Relaxed point defects in HgAl2Li2S5 (C2)

Each is one defect in a periodic cell, named by the atoms that it adds and removes. Nearby atoms may have rearranged, and its site needn't be the most stable one. Unless it was free, the lattice is the bulk crystal's, which may come from another functional.

P in place of one S atom (Al12Hg6Li12PS29, atomic moments summing to 0.5 μB), relaxed in r2SCAN:
60
Lattice="-1.6042 5.6445 7.482 8.2728 -2.8222 7.3307 9.877 8.4667 -0.1512" pbc="T T T"
S 7.849 5.656 1.504
Al 9.57 7.018 1.733
S 1.572 3.061 2.312
Al 3.436 4.343 2.67
S 5.157 2.897 2.96
Li 7.181 4.214 3.269
S 9.104 8.304 3.576
Li 10.931 4.223 3.904
Li 10.969 9.85 3.892
S 3.113 0.058 4.384
S 3.053 5.667 4.45
Al 4.829 1.505 4.705
Al 4.789 7.095 4.742
S 6.723 0.242 4.989
S 6.701 5.831 5.021
Al 8.621 1.418 5.433
Al 8.605 7.011 5.417
S 10.389 5.725 5.652
S 0.482 2.896 5.77
Li 12.368 7.036 6.086
Li 2.471 4.162 6.258
S 14.178 5.464 6.365
S 4.273 2.608 6.551
S 4.264 8.287 6.56
Hg 15.938 7.108 6.835
Hg 6.036 4.255 7.021
Hg 6.094 9.874 6.965
S 8.289 2.701 7.328
S 8.273 8.288 7.312
S 8.274 13.94 7.311
Hg 10.504 9.934 7.609
Hg 10.501 4.315 7.669
Hg 0.635 7.092 7.771
S 12.224 8.29 8.13
S 12.313 2.736 8.229
S 2.39 5.456 8.275
Li 14.252 4.182 8.36
Li 14.04 9.829 8.444
Li 4.156 7.044 8.603
S 6.193 0.108 8.965
S 6.126 5.73 9.001
Al 7.952 1.421 9.219
Al 7.888 7.043 9.226
S 9.774 5.871 9.673
S 9.864 11.505 9.653
Al 11.644 7.171 9.973
Al 1.852 4.326 10.113
P 13.428 5.697 10.272
S 13.455 11.356 10.266
Li 15.599 7.043 10.51
Li 5.592 4.221 10.745
S 7.466 2.703 11.064
S 7.453 8.347 11.067
Li 9.341 4.231 11.434
S 11.345 8.563 11.732
Al 13.096 9.969 12.007
S 14.97 8.667 12.281
Al 16.869 9.855 12.732
S 8.805 5.78 13.161
Li 10.796 7.098 13.623
